Relaxed structures from a DFT study of CH3C(CH2)C(CH3)CH2O adsorbed on Ru(10-15)

They can include metastable forms and reference structures, such as a clean host or a free molecule. Learned potentials proposed many of the starting structures, and made any amorphous part.

A slab (C6H10ORu80), relaxed in rev-vdW-DF2 with the first 40 atoms held:
97
Lattice="12.5651 0 0 -1.1695 10.7792 0 0 0 25" pbc="T T F"
Ru 6.883 0.747 6
Ru 6.591 3.442 6
Ru 6.299 6.136 6
Ru 6.006 8.831 6
Ru 0.308 0.034 6.134
Ru 0.016 2.728 6.134
Ru -0.276 5.423 6.134
Ru -0.569 8.118 6.134
Ru 4.544 1.856 6.803
Ru 4.252 4.551 6.803
Ru 3.96 7.246 6.803
Ru 3.667 9.941 6.803
Ru 10.535 1.143 6.937
Ru 10.242 3.838 6.937
Ru 9.95 6.533 6.937
Ru 9.657 9.227 6.937
Ru 2.498 0.271 7.607
Ru 2.205 2.966 7.607
Ru 1.913 5.661 7.607
Ru 1.621 8.355 7.607
Ru 8.196 2.252 7.741
Ru 7.903 4.947 7.741
Ru 7.611 7.642 7.741
Ru 7.318 10.337 7.741
Ru 0.159 1.381 8.411
Ru -0.134 4.075 8.411
Ru -0.426 6.77 8.411
Ru -0.718 9.465 8.411
Ru 6.149 0.667 8.544
Ru 5.857 3.362 8.544
Ru 5.564 6.057 8.544
Ru 5.272 8.752 8.544
Ru 10.385 2.49 9.214
Ru 10.092 5.185 9.214
Ru 9.8 7.88 9.214
Ru 9.508 10.574 9.214
Ru 3.81 1.777 9.348
Ru 3.518 4.471 9.348
Ru 3.225 7.166 9.348
Ru 2.933 9.861 9.348
Ru 8.35 0.906 10.011
Ru 8.055 3.605 10.008
Ru 7.766 6.294 10.01
Ru 7.471 8.987 10.01
Ru 1.767 0.184 10.113
Ru 1.476 2.883 10.114
Ru 1.182 5.573 10.118
Ru 0.89 8.272 10.12
Ru 6 2.013 10.795
Ru 5.715 4.71 10.793
Ru 5.417 7.403 10.797
Ru 5.13 10.098 10.793
Ru 11.678 3.984 10.943
Ru 11.386 6.69 10.946
Ru 11.085 9.406 10.93
Ru 11.963 1.305 10.952
Ru 3.926 0.422 11.647
Ru 3.63 3.118 11.65
Ru 3.345 5.816 11.643
Ru 3.056 8.504 11.645
Ru 9.629 2.415 11.715
Ru 9.339 5.1 11.737
Ru 9.053 7.804 11.726
Ru 8.748 10.485 11.706
Ru 1.615 1.538 12.306
Ru 1.261 4.203 12.334
Ru 1.008 6.91 12.318
Ru 0.704 9.596 12.315
Ru 7.544 0.82 12.472
Ru 7.256 3.514 12.471
Ru 6.969 6.208 12.474
Ru 6.672 8.901 12.473
Ru 11.918 2.641 13.135
Ru 11.605 5.338 13.088
Ru 11.328 8.02 13.12
Ru 5.321 1.941 13.232
Ru 5.028 4.633 13.226
Ru 4.742 7.329 13.234
Ru 4.447 10.026 13.228
Ru 11.031 10.718 13.196
O 11.303 1.346 14.595
H 1.075 9.568 15
H 8.845 8.403 15.171
C 10.847 9.226 15.248
H 8.861 10.177 15.206
H 2.233 0.528 15.339
C 11.451 7.912 15.256
C -0.917 10.439 15.273
H 10.807 7.107 15.633
H -0.071 7.813 15.566
C 9.368 9.279 15.581
C 0.563 10.357 15.577
C 12.126 0.941 15.714
H 0.307 1.72 15.942
H 11.467 0.823 16.595
H 9.257 9.252 16.681
H 0.731 10.14 16.65

A slab (C6H10ORu80), relaxed in rev-vdW-DF2 with the first 40 atoms held:
97
Lattice="12.5651 0 0 -1.1695 10.7792 0 0 0 25" pbc="T T F"
Ru 6.883 0.747 6
Ru 6.591 3.442 6
Ru 6.299 6.136 6
Ru 6.006 8.831 6
Ru 0.308 0.034 6.134
Ru 0.016 2.728 6.134
Ru -0.276 5.423 6.134
Ru -0.569 8.118 6.134
Ru 4.544 1.856 6.803
Ru 4.252 4.551 6.803
Ru 3.96 7.246 6.803
Ru 3.667 9.941 6.803
Ru 10.535 1.143 6.937
Ru 10.242 3.838 6.937
Ru 9.95 6.533 6.937
Ru 9.657 9.227 6.937
Ru 2.498 0.271 7.607
Ru 2.205 2.966 7.607
Ru 1.913 5.661 7.607
Ru 1.621 8.355 7.607
Ru 8.196 2.252 7.741
Ru 7.903 4.947 7.741
Ru 7.611 7.642 7.741
Ru 7.318 10.337 7.741
Ru 0.159 1.381 8.411
Ru -0.134 4.075 8.411
Ru -0.426 6.77 8.411
Ru -0.718 9.465 8.411
Ru 6.149 0.667 8.544
Ru 5.857 3.362 8.544
Ru 5.564 6.057 8.544
Ru 5.272 8.752 8.544
Ru 10.385 2.49 9.214
Ru 10.092 5.185 9.214
Ru 9.8 7.88 9.214
Ru 9.508 10.574 9.214
Ru 3.81 1.777 9.348
Ru 3.518 4.471 9.348
Ru 3.225 7.166 9.348
Ru 2.933 9.861 9.348
Ru 8.352 0.913 10.021
Ru 8.075 3.594 10.033
Ru 7.763 6.291 10.009
Ru 7.465 8.986 10.001
Ru 1.765 0.191 10.118
Ru 1.469 2.888 10.11
Ru 1.182 5.578 10.116
Ru 0.893 8.28 10.12
Ru 6 2.018 10.791
Ru 5.71 4.705 10.797
Ru 5.415 7.405 10.793
Ru 5.121 10.098 10.797
Ru 11.983 1.284 10.932
Ru 11.674 4.012 10.933
Ru 11.379 6.698 10.934
Ru 11.093 9.382 10.932
Ru 3.924 0.422 11.647
Ru 3.627 3.123 11.648
Ru 3.342 5.824 11.638
Ru 3.039 8.508 11.645
Ru 9.334 5.122 11.738
Ru 9.038 7.799 11.733
Ru 8.754 10.468 11.703
Ru 9.594 2.386 11.828
Ru 1.605 1.536 12.31
Ru 1.298 4.248 12.321
Ru 0.991 6.913 12.322
Ru 0.707 9.627 12.326
Ru 7.514 0.791 12.476
Ru 7.234 3.533 12.477
Ru 6.957 6.207 12.472
Ru 6.668 8.902 12.466
Ru 11.931 2.648 13.103
Ru 11.607 5.399 13.085
Ru 11.298 8.035 13.089
Ru 10.987 10.759 13.136
Ru 5.306 1.94 13.229
Ru 5.01 4.639 13.232
Ru 4.731 7.33 13.231
Ru 4.425 10.016 13.233
O 10.088 2.366 13.931
H 9.006 0.719 14.565
C 9.913 1.29 14.86
C 11.083 0.322 15.026
C 0.023 2.346 15.124
C 12.39 0.883 15.224
H 8.627 9.369 15.214
H 1.05 2.664 15.333
H 1.917 0.473 15.578
H 11.862 2.954 15.69
H -0.274 9.81 15.748
C 9.483 9.831 15.73
H 9.698 1.757 15.846
H 10.286 9.081 15.78
C 0.933 0.116 15.916
H 9.178 10.05 16.772
H 0.867 0.298 17.006

A slab (C6H10ORu80), relaxed in rev-vdW-DF2 with the first 40 atoms held:
97
Lattice="12.5651 0 0 -1.1695 10.7792 0 0 0 25" pbc="T T F"
Ru 6.883 0.747 6
Ru 6.591 3.442 6
Ru 6.299 6.136 6
Ru 6.006 8.831 6
Ru 0.308 0.034 6.134
Ru 0.016 2.728 6.134
Ru -0.276 5.423 6.134
Ru -0.569 8.118 6.134
Ru 4.544 1.856 6.803
Ru 4.252 4.551 6.803
Ru 3.96 7.246 6.803
Ru 3.667 9.941 6.803
Ru 10.535 1.143 6.937
Ru 10.242 3.838 6.937
Ru 9.95 6.533 6.937
Ru 9.657 9.227 6.937
Ru 2.498 0.271 7.607
Ru 2.205 2.966 7.607
Ru 1.913 5.661 7.607
Ru 1.621 8.355 7.607
Ru 8.196 2.252 7.741
Ru 7.903 4.947 7.741
Ru 7.611 7.642 7.741
Ru 7.318 10.337 7.741
Ru 0.159 1.381 8.411
Ru -0.134 4.075 8.411
Ru -0.426 6.77 8.411
Ru -0.718 9.465 8.411
Ru 6.149 0.667 8.544
Ru 5.857 3.362 8.544
Ru 5.564 6.057 8.544
Ru 5.272 8.752 8.544
Ru 10.385 2.49 9.214
Ru 10.092 5.185 9.214
Ru 9.8 7.88 9.214
Ru 9.508 10.574 9.214
Ru 3.81 1.777 9.348
Ru 3.518 4.471 9.348
Ru 3.225 7.166 9.348
Ru 2.933 9.861 9.348
Ru 8.35 0.904 10.008
Ru 8.056 3.603 10.008
Ru 7.767 6.298 10.012
Ru 7.473 8.986 10.008
Ru 1.761 0.191 10.117
Ru 1.47 2.883 10.116
Ru 1.182 5.581 10.117
Ru 0.887 8.277 10.121
Ru 6.005 2.017 10.795
Ru 5.711 4.71 10.792
Ru 5.419 7.405 10.794
Ru 5.125 10.101 10.795
Ru 11.68 3.992 10.948
Ru 11.38 6.684 10.927
Ru 11.967 1.296 10.951
Ru 11.094 9.39 10.959
Ru 3.932 0.428 11.644
Ru 3.627 3.121 11.645
Ru 3.338 5.818 11.645
Ru 3.05 8.507 11.642
Ru 9.642 2.417 11.709
Ru 9.339 5.104 11.736
Ru 9.057 7.799 11.742
Ru 8.768 10.5 11.708
Ru 1.584 1.533 12.319
Ru 1.278 4.226 12.331
Ru 0.984 6.926 12.323
Ru 0.753 9.626 12.306
Ru 7.545 0.827 12.469
Ru 7.25 3.52 12.472
Ru 6.964 6.211 12.472
Ru 6.668 8.898 12.468
Ru 11.942 2.681 13.139
Ru 11.588 5.377 13.087
Ru 11.318 8.055 13.134
Ru 5.32 1.945 13.228
Ru 5.025 4.636 13.227
Ru 4.738 7.332 13.23
Ru 4.445 10.025 13.229
Ru 10.987 10.737 13.209
H 9.155 1.099 14.59
O -1.01 9.331 14.749
H 7.941 10.131 14.903
C 11.085 0.209 15.125
C 9.581 0.296 15.215
C 11.267 2.73 15.162
H 10.177 2.817 15.172
C 11.873 1.421 15.282
H 1.25 0.478 15.697
H 1.26 2.258 15.719
H 11.776 3.535 15.705
H 9.723 8.906 15.682
C 10.498 9.69 15.664
C 0.665 1.367 15.962
H 9.279 0.499 16.263
H 10.931 9.775 16.68
H 0.504 1.358 17.057

A slab (C6H10ORu80), relaxed in rev-vdW-DF2 with the first 40 atoms held:
97
Lattice="12.5651 0 0 -1.1695 10.7792 0 0 0 25" pbc="T T F"
Ru 6.883 0.747 6
Ru 6.591 3.442 6
Ru 6.299 6.136 6
Ru 6.006 8.831 6
Ru 0.308 0.034 6.134
Ru 0.016 2.728 6.134
Ru -0.276 5.423 6.134
Ru -0.569 8.118 6.134
Ru 4.544 1.856 6.803
Ru 4.252 4.551 6.803
Ru 3.96 7.246 6.803
Ru 3.667 9.941 6.803
Ru 10.535 1.143 6.937
Ru 10.242 3.838 6.937
Ru 9.95 6.533 6.937
Ru 9.657 9.227 6.937
Ru 2.498 0.271 7.607
Ru 2.205 2.966 7.607
Ru 1.913 5.661 7.607
Ru 1.621 8.355 7.607
Ru 8.196 2.252 7.741
Ru 7.903 4.947 7.741
Ru 7.611 7.642 7.741
Ru 7.318 10.337 7.741
Ru 0.159 1.381 8.411
Ru -0.134 4.075 8.411
Ru -0.426 6.77 8.411
Ru -0.718 9.465 8.411
Ru 6.149 0.667 8.544
Ru 5.857 3.362 8.544
Ru 5.564 6.057 8.544
Ru 5.272 8.752 8.544
Ru 10.385 2.49 9.214
Ru 10.092 5.185 9.214
Ru 9.8 7.88 9.214
Ru 9.508 10.574 9.214
Ru 3.81 1.777 9.348
Ru 3.518 4.471 9.348
Ru 3.225 7.166 9.348
Ru 2.933 9.861 9.348
Ru 8.349 0.903 10.014
Ru 8.057 3.6 10.025
Ru 7.759 6.296 10.008
Ru 7.472 8.989 10.009
Ru 1.768 0.189 10.112
Ru 1.472 2.885 10.114
Ru 1.178 5.581 10.114
Ru 0.891 8.278 10.113
Ru 6.005 2.01 10.77
Ru 5.691 4.704 10.805
Ru 5.406 7.407 10.806
Ru 5.13 10.101 10.781
Ru 11.97 1.3 10.935
Ru 11.678 3.991 10.932
Ru 11.383 6.689 10.931
Ru 11.095 9.385 10.933
Ru 3.618 3.133 11.624
Ru 3.336 5.815 11.601
Ru 3.932 0.442 11.652
Ru 9.634 2.402 11.738
Ru 9.324 5.106 11.742
Ru 3.057 8.508 11.655
Ru 8.753 10.496 11.743
Ru 9.034 7.796 11.751
Ru 1.582 1.531 12.324
Ru 1.277 4.23 12.322
Ru 0.99 6.923 12.321
Ru 0.697 9.621 12.33
Ru 7.567 0.803 12.461
Ru 7.263 3.502 12.47
Ru 7.008 6.228 12.452
Ru 6.668 8.891 12.476
Ru 11.891 2.656 13.081
Ru 11.588 5.346 13.076
Ru 11.3 8.043 13.076
Ru 11.017 10.741 13.079
Ru 4.449 10.006 13.209
Ru 5.266 1.923 13.266
Ru 5.015 4.573 13.327
Ru 4.716 7.428 13.288
H 7.851 3.463 14.737
O 4.39 6.038 14.72
C 5.9 4.321 15.304
H 7.9 5.164 15.252
C 5.706 1.802 15.376
C 5.095 3.107 15.398
C 7.402 4.202 15.44
H 3.087 2.301 15.527
H 3.12 4.074 15.529
H 6.778 1.712 15.564
H 5.117 0.992 15.822
C 5.29 5.628 15.784
C 3.654 3.178 15.871
H 6.067 6.393 15.933
H 7.686 3.851 16.452
H 4.689 5.547 16.708
H 3.643 3.169 16.977

A slab (C6H10ORu80), relaxed in rev-vdW-DF2 with the first 40 atoms held:
97
Lattice="12.5651 0 0 -1.1695 10.7792 0 0 0 25" pbc="T T F"
Ru 6.883 0.747 6
Ru 6.591 3.442 6
Ru 6.299 6.136 6
Ru 6.006 8.831 6
Ru 0.308 0.034 6.134
Ru 0.016 2.728 6.134
Ru -0.276 5.423 6.134
Ru -0.569 8.118 6.134
Ru 4.544 1.856 6.803
Ru 4.252 4.551 6.803
Ru 3.96 7.246 6.803
Ru 3.667 9.941 6.803
Ru 10.535 1.143 6.937
Ru 10.242 3.838 6.937
Ru 9.95 6.533 6.937
Ru 9.657 9.227 6.937
Ru 2.498 0.271 7.607
Ru 2.205 2.966 7.607
Ru 1.913 5.661 7.607
Ru 1.621 8.355 7.607
Ru 8.196 2.252 7.741
Ru 7.903 4.947 7.741
Ru 7.611 7.642 7.741
Ru 7.318 10.337 7.741
Ru 0.159 1.381 8.411
Ru -0.134 4.075 8.411
Ru -0.426 6.77 8.411
Ru -0.718 9.465 8.411
Ru 6.149 0.667 8.544
Ru 5.857 3.362 8.544
Ru 5.564 6.057 8.544
Ru 5.272 8.752 8.544
Ru 10.385 2.49 9.214
Ru 10.092 5.185 9.214
Ru 9.8 7.88 9.214
Ru 9.508 10.574 9.214
Ru 3.81 1.777 9.348
Ru 3.518 4.471 9.348
Ru 3.225 7.166 9.348
Ru 2.933 9.861 9.348
Ru 8.344 0.908 10.015
Ru 8.057 3.601 10.01
Ru 7.759 6.296 10.018
Ru 7.468 8.989 10.021
Ru 1.77 0.192 10.118
Ru 1.474 2.886 10.114
Ru 1.176 5.582 10.111
Ru 0.898 8.28 10.12
Ru 6 2.015 10.783
Ru 5.707 4.717 10.787
Ru 5.405 7.406 10.781
Ru 5.121 10.097 10.772
Ru 11.965 1.3 10.937
Ru 11.677 3.993 10.933
Ru 11.384 6.689 10.933
Ru 11.089 9.384 10.937
Ru 3.929 0.423 11.646
Ru 3.324 5.818 11.604
Ru 9.629 2.406 11.741
Ru 3.636 3.115 11.65
Ru 9.329 5.103 11.747
Ru 9.033 7.797 11.744
Ru 3.067 8.494 11.662
Ru 8.747 10.494 11.743
Ru 1.572 1.535 12.328
Ru 1.28 4.227 12.322
Ru 0.992 6.924 12.322
Ru 0.695 9.619 12.327
Ru 7.541 0.821 12.462
Ru 7.26 3.528 12.466
Ru 6.978 6.205 12.468
Ru 6.675 8.917 12.464
Ru 11.885 2.655 13.081
Ru 11.592 5.348 13.078
Ru 11.301 8.04 13.082
Ru 11.014 10.736 13.083
Ru 5.323 1.969 13.214
Ru 5.01 4.578 13.251
Ru 4.385 10.034 13.273
Ru 4.765 7.321 13.361
C 4.252 5.651 15.015
H 3.281 5.141 15.079
O 4.526 10.063 15.183
H 5.097 5.025 15.407
C 4.224 7.038 15.435
H 2.066 7.141 15.382
H 7.623 7.679 15.362
C 5.458 7.778 15.438
H 6.865 6.082 15.455
C 6.779 7.123 15.796
H 2.849 8.679 15.837
H 6.453 9.652 15.785
C 2.91 7.589 15.929
C 5.431 9.237 15.885
H 6.909 7.125 16.897
H 2.795 7.324 16.997
H 5.164 9.29 16.963

A slab (C6H10ORu80), relaxed in rev-vdW-DF2 with the first 40 atoms held:
97
Lattice="12.5651 0 0 -1.1695 10.7792 0 0 0 25" pbc="T T F"
Ru 6.883 0.747 6
Ru 6.591 3.442 6
Ru 6.299 6.136 6
Ru 6.006 8.831 6
Ru 0.308 0.034 6.134
Ru 0.016 2.728 6.134
Ru -0.276 5.423 6.134
Ru -0.569 8.118 6.134
Ru 4.544 1.856 6.803
Ru 4.252 4.551 6.803
Ru 3.96 7.246 6.803
Ru 3.667 9.941 6.803
Ru 10.535 1.143 6.937
Ru 10.242 3.838 6.937
Ru 9.95 6.533 6.937
Ru 9.657 9.227 6.937
Ru 2.498 0.271 7.607
Ru 2.205 2.966 7.607
Ru 1.913 5.661 7.607
Ru 1.621 8.355 7.607
Ru 8.196 2.252 7.741
Ru 7.903 4.947 7.741
Ru 7.611 7.642 7.741
Ru 7.318 10.337 7.741
Ru 0.159 1.381 8.411
Ru -0.134 4.075 8.411
Ru -0.426 6.77 8.411
Ru -0.718 9.465 8.411
Ru 6.149 0.667 8.544
Ru 5.857 3.362 8.544
Ru 5.564 6.057 8.544
Ru 5.272 8.752 8.544
Ru 10.385 2.49 9.214
Ru 10.092 5.185 9.214
Ru 9.8 7.88 9.214
Ru 9.508 10.574 9.214
Ru 3.81 1.777 9.348
Ru 3.518 4.471 9.348
Ru 3.225 7.166 9.348
Ru 2.933 9.861 9.348
Ru 8.347 0.905 10.004
Ru 8.058 3.603 10.01
Ru 7.764 6.297 10.012
Ru 7.473 8.988 10.009
Ru 1.767 0.186 10.11
Ru 1.472 2.889 10.112
Ru 1.179 5.578 10.115
Ru 0.889 8.273 10.123
Ru 6.005 2.014 10.792
Ru 5.708 4.709 10.794
Ru 5.419 7.403 10.795
Ru 5.126 10.101 10.795
Ru 11.975 1.293 10.929
Ru 11.385 6.688 10.937
Ru 11.689 4.003 10.951
Ru 11.091 9.383 10.96
Ru 3.93 0.422 11.644
Ru 3.639 3.124 11.642
Ru 3.338 5.814 11.649
Ru 3.05 8.511 11.644
Ru 9.651 2.407 11.701
Ru 9.353 5.101 11.726
Ru 9.05 7.8 11.734
Ru 8.766 10.499 11.721
Ru 1.593 1.532 12.307
Ru 1.303 4.222 12.325
Ru 0.984 6.917 12.332
Ru 0.704 9.612 12.331
Ru 7.549 0.817 12.468
Ru 7.254 3.517 12.469
Ru 6.966 6.21 12.472
Ru 6.672 8.902 12.471
Ru 11.934 2.648 13.136
Ru 11.302 8.052 13.103
Ru 11.066 10.756 13.142
Ru 5.327 1.942 13.226
Ru 5.034 4.635 13.232
Ru 11.603 5.311 13.167
Ru 4.737 7.331 13.229
Ru 4.45 10.026 13.232
H 9.386 1.732 14.736
H 9.328 3.47 15.08
O 11.381 5.107 15.051
H 10.515 0.013 15.207
C 11.603 0.13 15.173
C 11.329 2.657 15.205
C 12.158 1.47 15.289
C 9.822 2.527 15.357
H 1.584 2.394 15.471
H 1.56 0.63 15.628
H 10.968 10.133 15.734
H 0.372 4.005 15.839
C 11.838 3.973 15.79
C 1.001 1.548 15.855
H 9.579 2.308 16.416
H 11.447 4.09 16.823
H 0.94 1.647 16.955
